Relaxed crystal structures

Ti6InSb (Amm2), relaxed in r2SCAN:
{"group": "Amm2", "cell": {"a": 4.735, "b": 6.137, "c": 9.895}, "sites": [["Ti", "2a", 0, 0, 0], ["Ti", "2b", 0.5, 0, 0.2783], ["Ti", "4d", 0, 0.2399, 0.733], ["Ti", "4e", 0.5, 0.2422, 0.5491], ["In", "2a", 0, 0, 0.4728], ["Sb", "2b", 0.5, 0, 0.8069]]}
